Relaxed structures: Ibam Ba2ZnBi2(110) on R-3m Sb2Te2Se(0001)

2 cells of Ba2ZnBi2(110) on 8 of Sb2Te2Se(0001), with [001] along [10-10]; the film is strained by +4.1% and +2.5% in the plane and −2.2% along its normal. The learned potential PET-MAD placed the film on the substrate, for up to three pairs of terminations. DFT then relaxed up to 6 Å on each side of the interface, with the rest of the substrate held and the rest of the film rigid, and the same atoms of each slab alone.

The interface (32 Ba, 32 Bi, 48 Sb, 24 Se, 48 Te and 16 Zn atoms), relaxed in r2SCAN+rVV10:
200
Lattice="0 7.273 0 -16.7963 0 0 0 0 67.2" pbc="T T F"
Te -14.692 3.635 6.507
Te -10.493 3.635 6.507
Te -6.294 3.635 6.507
Te -2.095 3.635 6.507
Te -16.791 7.272 6.507
Te -12.592 7.272 6.507
Te -8.393 7.272 6.507
Te -4.194 7.272 6.507
Sb -14.693 1.214 8.23
Sb -10.494 1.214 8.23
Sb -6.295 1.214 8.23
Sb -2.096 1.214 8.23
Sb -16.793 4.85 8.23
Sb -12.594 4.85 8.23
Sb -8.395 4.85 8.23
Sb -4.195 4.85 8.23
Se -16.79 2.427 10.027
Se -12.591 2.427 10.027
Se -8.392 2.427 10.027
Se -4.193 2.427 10.027
Se -14.691 6.063 10.027
Se -10.492 6.063 10.027
Se -6.293 6.063 10.027
Se -2.094 6.063 10.027
Sb -12.597 0 11.82
Sb -8.398 0 11.82
Sb -4.199 0 11.82
Sb 0 0 11.82
Sb -14.697 3.636 11.82
Sb -10.498 3.636 11.82
Sb -6.299 3.636 11.82
Sb -2.099 3.636 11.82
Te -14.697 1.212 13.555
Te -10.498 1.212 13.555
Te -6.299 1.212 13.555
Te -2.099 1.212 13.555
Te -12.597 4.849 13.555
Te -8.398 4.849 13.555
Te -4.199 4.849 13.555
Te 0 4.849 13.555
Te -12.597 2.424 16.664
Te -8.398 2.424 16.664
Te -4.199 2.424 16.664
Te 0 2.424 16.664
Te -14.697 6.061 16.664
Te -10.498 6.061 16.664
Te -6.299 6.061 16.664
Te -2.099 6.061 16.664
Sb -12.597 0 18.398
Sb -8.398 0 18.398
Sb -4.199 0 18.398
Sb 0 0 18.398
Sb -14.697 3.636 18.398
Sb -10.498 3.636 18.398
Sb -6.299 3.636 18.398
Sb -2.099 3.636 18.398
Se -14.697 1.212 20.18
Se -10.498 1.212 20.18
Se -6.299 1.212 20.18
Se -2.099 1.212 20.18
Se -12.597 4.849 20.18
Se -8.398 4.849 20.18
Se -4.199 4.849 20.18
Se 0 4.849 20.18
Sb -12.597 2.424 21.961
Sb -8.398 2.424 21.961
Sb -4.199 2.424 21.961
Sb 0 2.424 21.961
Sb -14.697 6.061 21.961
Sb -10.498 6.061 21.961
Sb -6.299 6.061 21.961
Sb -2.099 6.061 21.961
Te -12.597 0 23.695
Te -8.398 0 23.695
Te -4.199 0 23.695
Te 0 0 23.695
Te -14.697 3.636 23.695
Te -10.498 3.636 23.695
Te -6.299 3.636 23.695
Te -2.099 3.636 23.695
Te -14.697 1.212 26.804
Te -10.498 1.212 26.804
Te -6.299 1.212 26.804
Te -2.099 1.212 26.804
Te -12.597 4.849 26.804
Te -8.398 4.849 26.804
Te -4.199 4.849 26.804
Te 0 4.849 26.804
Sb -12.597 2.424 28.539
Sb -8.398 2.424 28.539
Sb -4.199 2.424 28.539
Sb 0 2.424 28.539
Sb -14.697 6.061 28.539
Sb -10.498 6.061 28.539
Sb -6.299 6.061 28.539
Sb -2.099 6.061 28.539
Se -16.79 0.009 30.333
Se -12.596 0.017 30.321
Se -10.487 3.588 30.34
Se -2.109 3.627 30.338
Se -14.708 3.653 30.341
Se -6.289 3.657 30.324
Se -8.417 7.263 30.377
Se -4.187 7.264 30.41
Sb -14.715 1.305 32.037
Sb -10.452 1.187 32.144
Sb -6.297 1.172 32.134
Sb -12.582 4.85 32.126
Sb -8.453 4.806 32.086
Sb -4.163 4.829 32.061
Sb -0.009 4.845 32.135
Sb -2.129 1.165 32.162
Te -6.31 5.943 33.781
Te -14.692 6.153 33.767
Te -16.777 2.417 33.901
Te -12.604 2.437 33.865
Te -8.417 2.423 33.929
Te -4.183 2.401 33.903
Te -10.488 6.024 33.903
Te -2.101 6.05 33.912
Ba -6.299 0.782 36.42
Ba -14.702 4.038 36.411
Bi -14.727 0.525 36.978
Bi -6.311 4.281 36.967
Ba -1.382 0.535 37.892
Ba -9.776 4.28 37.885
Bi -9.184 0.647 38.4
Bi -0.788 4.171 38.402
Zn -15.456 6.015 38.996
Zn -7.058 6.078 38.994
Zn -15.486 2.308 39.056
Zn -7.083 2.514 39.053
Bi -4.819 0.625 39.579
Bi -13.217 4.182 39.576
Ba -12.62 0.561 39.858
Ba -4.216 4.25 39.859
Bi -16.22 0.531 41.084
Bi -7.82 4.292 41.077
Ba -7.82 0.597 41.729
Ba -16.219 4.233 41.729
Ba -2.757 0.581 42.596
Ba -11.155 4.218 42.596
Bi -11.215 0.57 43.267
Bi -2.817 4.206 43.267
Ba -14.733 0.6 44.38
Ba -6.335 4.237 44.38
Bi -5.724 0.614 44.745
Bi -14.123 4.251 44.745
Zn -11.968 2.396 45.342
Zn -3.57 6.033 45.342
Zn -3.56 2.424 45.355
Zn -11.958 6.061 45.355
Bi -1.407 0.556 45.948
Bi -9.805 4.193 45.948
Ba -9.195 0.581 46.313
Ba -0.796 4.217 46.313
Bi -12.721 0.603 47.427
Bi -4.323 4.239 47.427
Ba -4.379 0.597 48.099
Ba -12.777 4.233 48.099
Ba -16.111 0.581 48.966
Ba -7.713 4.218 48.966
Bi -7.773 0.57 49.637
Bi -16.171 4.206 49.637
Ba -11.291 0.6 50.75
Ba -2.893 4.237 50.75
Bi -2.283 0.614 51.114
Bi -10.681 4.251 51.114
Zn -8.526 2.396 51.712
Zn -0.118 2.424 51.724
Zn -0.128 6.033 51.712
Zn -8.516 6.061 51.724
Bi -14.761 0.556 52.317
Bi -6.363 4.193 52.317
Ba -5.753 0.581 52.682
Ba -14.151 4.217 52.682
Bi -9.28 0.603 53.796
Bi -0.881 4.239 53.796
Ba -0.937 0.597 54.468
Ba -9.335 4.233 54.468
Ba -12.669 0.581 55.335
Ba -4.271 4.218 55.335
Bi -4.33 0.579 55.968
Bi -12.728 4.215 55.968
Ba -7.862 0.585 57.22
Ba -16.26 4.221 57.22
Bi -15.635 0.58 57.541
Bi -7.237 4.216 57.541
Zn -5.05 2.327 58.063
Zn -13.452 2.465 58.062
Zn -13.448 5.963 58.063
Zn -5.054 6.101 58.062
Bi -11.329 0.578 58.691
Bi -2.93 4.215 58.691
Ba -2.346 0.583 58.946
Ba -10.744 4.219 58.946
Bi -5.686 0.576 60.219
Bi -14.084 4.213 60.219
Ba -14.105 0.575 60.663
Ba -5.707 4.212 60.663

The strained slab of Ibam Ba2ZnBi2(110) alone (32 Ba, 32 Bi and 16 Zn atoms), relaxed in r2SCAN+rVV10:
80
Lattice="0 7.273 0 -16.7963 0 0 0 0 38.4" pbc="T T F"
Ba -6.405 0.612 7.09
Ba -14.804 4.248 7.091
Bi -14.818 0.611 7.545
Bi -6.421 4.248 7.544
Ba -1.363 0.613 8.803
Ba -9.763 4.248 8.802
Bi -9.181 0.612 9.075
Bi -0.783 4.249 9.076
Zn -15.444 2.367 9.681
Zn -7.048 2.495 9.68
Zn -7.048 6.003 9.681
Zn -15.445 6.131 9.68
Bi -4.836 0.609 10.186
Bi -13.234 4.246 10.186
Ba -12.624 0.608 10.471
Ba -4.226 4.245 10.471
Bi -16.172 0.614 11.785
Bi -7.774 4.25 11.784
Ba -7.816 0.616 12.4
Ba -16.215 4.253 12.4
Ba -2.753 0.601 13.267
Ba -11.151 4.237 13.267
Bi -11.211 0.589 13.938
Bi -2.812 4.226 13.938
Ba -14.729 0.62 15.051
Ba -6.331 4.256 15.051
Bi -5.72 0.634 15.415
Bi -14.119 4.27 15.415
Zn -11.964 2.416 16.013
Zn -3.556 2.444 16.026
Zn -11.954 6.08 16.026
Zn -3.566 6.052 16.013
Bi -1.403 0.576 16.619
Bi -9.801 4.212 16.619
Ba -9.191 0.6 16.983
Ba -0.792 4.237 16.983
Bi -12.717 0.622 18.097
Bi -4.319 4.259 18.097
Ba -4.375 0.616 18.77
Ba -12.773 4.253 18.77
Ba -16.107 0.601 19.636
Ba -7.709 4.237 19.636
Bi -7.769 0.589 20.308
Bi -16.167 4.226 20.308
Ba -11.287 0.62 21.42
Ba -2.889 4.256 21.42
Bi -2.279 0.634 21.785
Bi -10.677 4.27 21.785
Zn -8.522 2.416 22.382
Zn -0.114 2.444 22.395
Zn -8.512 6.08 22.395
Zn -0.124 6.052 22.382
Bi -14.757 0.576 22.988
Bi -6.359 4.212 22.988
Ba -5.749 0.6 23.353
Ba -14.147 4.237 23.353
Bi -9.275 0.622 24.467
Bi -0.877 4.259 24.467
Ba -0.933 0.616 25.139
Ba -9.331 4.253 25.139
Ba -12.665 0.601 26.006
Ba -4.267 4.237 26.006
Bi -4.326 0.598 26.639
Bi -12.724 4.235 26.639
Ba -7.858 0.604 27.891
Ba -16.256 4.241 27.891
Bi -15.631 0.599 28.212
Bi -7.233 4.235 28.212
Zn -5.046 2.346 28.734
Zn -13.448 2.484 28.733
Zn -13.444 5.982 28.734
Zn -5.05 6.121 28.733
Bi -11.325 0.597 29.361
Bi -2.926 4.234 29.361
Ba -2.342 0.602 29.616
Ba -10.74 4.239 29.616
Bi -5.682 0.596 30.889
Bi -14.08 4.232 30.889
Ba -14.101 0.595 31.334
Ba -5.703 4.231 31.334
